Relaxed crystal structures

Mg2Ni4GeO8 (I4/mmm), relaxed in r2SCAN+U:
{"group": "I4/mmm", "cell": {"a": 5.913, "c": 8.335}, "sites": [["Ge", "2a", 0, 0, 0], ["Mg", "4c", 0, 0.5, 0], ["Ni", "8f", 0.25, 0.25, 0.25], ["O", "4e", 0, 0, 0.2276], ["O", "8h", 0.2273, 0.2273, 0], ["O", "4d", 0, 0.5, 0.25]]}

Li2Ni4TeO8 (I4/mmm), relaxed in r2SCAN+U:
{"group": "I4/mmm", "cell": {"a": 5.941, "c": 8.432}, "sites": [["Te", "2a", 0, 0, 0], ["Li", "4c", 0, 0.5, 0], ["Ni", "8f", 0.25, 0.25, 0.25], ["O", "4e", 0, 0, 0.2324], ["O", "8h", 0.2274, 0.2274, 0], ["O", "4d", 0, 0.5, 0.25]]}

Mg4Ni2PtO8 (I4/mmm), relaxed in r2SCAN+U:
{"group": "I4/mmm", "cell": {"a": 5.981, "c": 8.435}, "sites": [["Pt", "2a", 0, 0, 0], ["Ni", "4c", 0, 0.5, 0], ["Mg", "8f", 0.25, 0.25, 0.25], ["O", "4e", 0, 0, 0.2398], ["O", "8h", 0.2382, 0.2382, 0], ["O", "4d", 0, 0.5, 0.25]]}

MgNiPtO4 (Imma), relaxed in r2SCAN+U:
{"group": "Imma", "cell": {"a": 6.089, "b": 8.549, "c": 5.928}, "sites": [["Mg", "4a", 0, 0, 0], ["Ni", "4b", 0, 0, 0.5], ["Pt", "4c", 0.25, 0.25, 0.25], ["O", "4e", 0, 0.25, 0.0264], ["O", "4e", 0, 0.25, 0.4723], ["O", "8g", 0.25, 0.0137, 0.25]]}

Mg2Ni4PtO8 (I4/mmm), relaxed in r2SCAN+U:
{"group": "I4/mmm", "cell": {"a": 5.958, "c": 8.426}, "sites": [["Pt", "2a", 0, 0, 0], ["Mg", "4c", 0, 0.5, 0], ["Ni", "8f", 0.25, 0.25, 0.25], ["O", "4e", 0, 0, 0.2384], ["O", "8h", 0.2391, 0.2391, 0], ["O", "4d", 0, 0.5, 0.25]]}

Mg4Ni2PtO8 (C2/m), relaxed in r2SCAN+U:
{"group": "C2/m", "cell": {"a": 10.325, "b": 5.984, "c": 5.956, "beta": 125.11}, "sites": [["Mg", "2a", 0, 0, 0], ["Mg", "2d", 0, 0.5, 0.5], ["Mg", "4e", 0.25, 0.25, 0], ["Ni", "4f", 0.25, 0.25, 0.5], ["Pt", "2b", 0, 0.5, 0], ["O", "4i", 0.25, 0, 0.246], ["O", "4i", 0.2614, 0, 0.7606], ["O", "8j", 0.0001, 0.2609, 0.761]]}

Mg4Ni2PtO8 (C2/m), relaxed in r2SCAN+U:
{"group": "C2/m", "cell": {"a": 8.294, "b": 8.543, "c": 5.87, "beta": 134.6}, "sites": [["Mg", "2a", 0, 0, 0], ["Mg", "2d", 0, 0.5, 0.5], ["Mg", "4e", 0.25, 0.25, 0], ["Ni", "4f", 0.25, 0.25, 0.5], ["Pt", "2b", 0, 0.5, 0], ["O", "4g", 0, 0.2592, 0], ["O", "4h", 0, 0.2651, 0.5], ["O", "4i", 0.2596, 0, 0.0166], ["O", "4i", 0.2613, 0, 0.5091]]}

Mg4Ni2PtO8 (Pmmm), relaxed in r2SCAN+U:
{"group": "Pmmm", "cell": {"a": 5.99, "b": 8.4, "c": 3.009}, "sites": [["Pt", "1a", 0, 0, 0], ["Ni", "1e", 0, 0.5, 0], ["Ni", "1f", 0.5, 0.5, 0], ["Mg", "4z", 0.2683, 0.248, 0.5], ["O", "2j", 0.2224, 0, 0.5], ["O", "2l", 0.2391, 0.5, 0.5], ["O", "2m", 0, 0.243, 0], ["O", "2o", 0.5, 0.262, 0]]}
